Relaxed structures: P63/mmc Hf(0001) on Pm-3m SrTiO3(100)

5 cells of Hf(0001) on 3 of SrTiO3(100), with [1-100] along [011]; the film is strained by +4.0% and +0.1% in the plane and −0.9% along its normal. The learned potential PET-MAD placed the film on the substrate, for up to three pairs of terminations. DFT then relaxed up to 6 Å on each side of the interface, with the rest of the substrate held and the rest of the film rigid, and the same atoms of each slab alone.

The strained slab of P63/mmc Hf(0001) alone (Hf25), relaxed in r2SCAN+rVV10:
25
Lattice="3.902 3.902 0 -7.804 3.902 0 0 0 23.04" pbc="T T F"
Hf 1.246 1.25 6.646
Hf -4.216 2.81 6.647
Hf -1.094 3.591 6.646
Hf 2.027 4.371 6.647
Hf -3.435 5.932 6.647
Hf -2.44 2.247 8.992
Hf 0.681 3.027 8.993
Hf 3.804 3.807 8.992
Hf -4.782 4.588 8.992
Hf -1.66 5.368 8.993
Hf -4.205 2.815 11.52
Hf -1.084 3.595 11.52
Hf 2.038 4.376 11.52
Hf -6.546 5.156 11.52
Hf -3.425 5.937 11.52
Hf -2.426 2.254 14.065
Hf 0.696 3.034 14.065
Hf -4.767 4.595 14.065
Hf -1.645 5.375 14.065
Hf -3.987 7.717 14.065
Hf -4.221 2.799 16.452
Hf -1.099 3.579 16.452
Hf 2.022 4.36 16.452
Hf -6.562 5.14 16.452
Hf -3.44 5.921 16.452

The interface (Hf25O45Sr15Ti15), relaxed in r2SCAN+rVV10:
100
Lattice="3.902 3.902 0 -7.804 3.902 0 0 0 43.2" pbc="T T F"
O -3.856 1.98 6.564
O 0.046 1.98 6.564
O -5.815 3.937 6.558
O -1.913 3.937 6.558
O 1.989 3.937 6.558
O -3.856 5.881 6.564
Ti -2.012 1.905 6.652
Ti 1.89 1.905 6.652
Ti -2.012 5.806 6.652
Sr -3.937 3.886 8.392
Sr -0.035 3.886 8.392
Sr 3.867 3.886 8.392
O -1.932 1.957 8.492
O -5.834 5.859 8.492
O -1.932 5.859 8.492
O -3.88 1.952 10.443
O 0.022 1.952 10.443
O -5.825 3.902 10.444
O -1.923 3.902 10.444
O 1.979 3.902 10.444
O -3.88 5.854 10.443
Ti -1.994 1.948 10.46
Ti 1.908 1.948 10.46
Ti -1.994 5.85 10.46
Sr 0 0 12.382
O -1.951 1.951 12.382
O 1.951 1.951 12.382
Sr -3.902 3.902 12.382
Sr 0 3.902 12.382
O -1.951 5.853 12.382
O -3.902 1.951 14.333
Ti -1.951 1.951 14.333
O 0 1.951 14.333
Ti 1.951 1.951 14.333
O -5.853 3.902 14.333
O -1.951 3.902 14.333
O 1.951 3.902 14.333
O -3.902 5.853 14.333
Ti -1.951 5.853 14.333
Sr 0 0 16.284
O -1.951 1.951 16.284
O 1.951 1.951 16.284
Sr -3.902 3.902 16.284
Sr 0 3.902 16.284
O -1.951 5.853 16.284
O -3.902 1.951 18.235
Ti -1.951 1.951 18.235
O 0 1.951 18.235
Ti 1.951 1.951 18.235
O -5.853 3.902 18.235
O -1.951 3.902 18.235
O 1.951 3.902 18.235
O -3.902 5.853 18.235
Ti -1.951 5.853 18.235
Sr 0.001 0 20.128
Sr -3.903 3.902 20.128
Sr 0.001 3.903 20.104
O -1.952 1.949 20.201
O -5.814 5.818 20.248
O -1.986 5.892 20.248
O -0.004 1.943 22.141
Ti -1.946 1.955 22.065
Ti 1.95 1.951 22.132
O -1.957 3.896 22.133
O 1.966 3.911 22.146
Ti -1.952 5.85 22.132
O -3.892 1.964 22.152
O -5.856 3.901 22.306
O -3.902 5.85 22.313
Sr 0.008 3.908 23.739
Sr -0.022 0.015 23.919
Sr -3.888 3.877 23.915
O -1.921 1.979 24.331
O 1.744 2.147 24.318
O -1.763 5.637 24.313
Hf -1.901 2.008 26.331
Hf 1.487 2.365 26.296
Hf -1.545 5.378 26.29
Hf -4.325 4.185 27.186
Hf -3.601 7.377 27.191
Hf 0.557 4.443 28.967
Hf -0.335 1.417 29.273
Hf -2.468 3.557 29.271
Hf -5.111 6.01 29.304
Hf -1.776 6.586 29.307
Hf -2.036 1.856 31.693
Hf 1.086 2.637 31.693
Hf -4.377 4.197 31.693
Hf -1.256 4.978 31.693
Hf -3.597 7.319 31.693
Hf -0.257 1.295 34.238
Hf -2.598 3.636 34.238
Hf 0.524 4.417 34.238
Hf -4.939 5.978 34.238
Hf -1.817 6.758 34.238
Hf -2.052 1.84 36.625
Hf 1.07 2.621 36.625
Hf -4.393 4.181 36.625
Hf -1.271 4.962 36.625
Hf -3.612 7.303 36.625
